Relaxed crystal structures

W2O2(PO4)(P2O7) (P21/c), relaxed in r2SCAN+U:
{"group": "P2_1/c", "cell": {"a": 9.817, "b": 18.874, "c": 6.346, "beta": 107.18}, "sites": [["W", "4e", 0.0652, 0.1629, 0.3912], ["W", "4e", 0.3861, 0.6273, 0.8165], ["P", "4e", 0.0391, 0.6737, 0.6555], ["P", "4e", 0.2995, 0.5901, 0.2697], ["P", "4e", 0.3081, 0.0346, 0.5132], ["O", "4e", 0.0401, 0.1476, 0.6881], ["O", "4e", 0.0459, 0.1494, 0.0725], ["O", "4e", 0.0734, 0.7475, 0.1736], ["O", "4e", 0.1453, 0.6067, 0.2113], ["O", "4e", 0.1606, 0.0652, 0.4339], ["O", "4e", 0.185, 0.6332, 0.7166], ["O", "4e", 0.2121, 0.2138, 0.4622], ["O", "4e", 0.3224, 0.5076, 0.2387], ["O", "4e", 0.3446, 0.5152, 0.8534], ["O", "4e", 0.3778, 0.6279, 0.1232], ["O", "4e", 0.3819, 0.6038, 0.5124], ["O", "4e", 0.4178, 0.0948, 0.587], ["O", "4e", 0.4233, 0.7141, 0.8144]]}

Gd2W4O15 (P21/c), relaxed in r2SCAN+U:
{"group": "P2_1/c", "cell": {"a": 6.78, "b": 9.759, "c": 10.776, "beta": 105.71}, "sites": [["Gd", "4e", 0.2895, 0.0238, 0.7234], ["W", "4e", 0.1131, 0.0976, 0.1533], ["W", "4e", 0.4174, 0.7455, 0.9887], ["O", "2a", 0, 0, 0], ["O", "4e", 0.057, 0.0301, 0.2918], ["O", "4e", 0.1103, 0.2222, 0.6466], ["O", "4e", 0.2454, 0.6336, 0.3864], ["O", "4e", 0.2836, 0.6546, 0.0826], ["O", "4e", 0.3751, 0.059, 0.1777], ["O", "4e", 0.3782, 0.1666, 0.903], ["O", "4e", 0.4841, 0.1294, 0.6051]]}
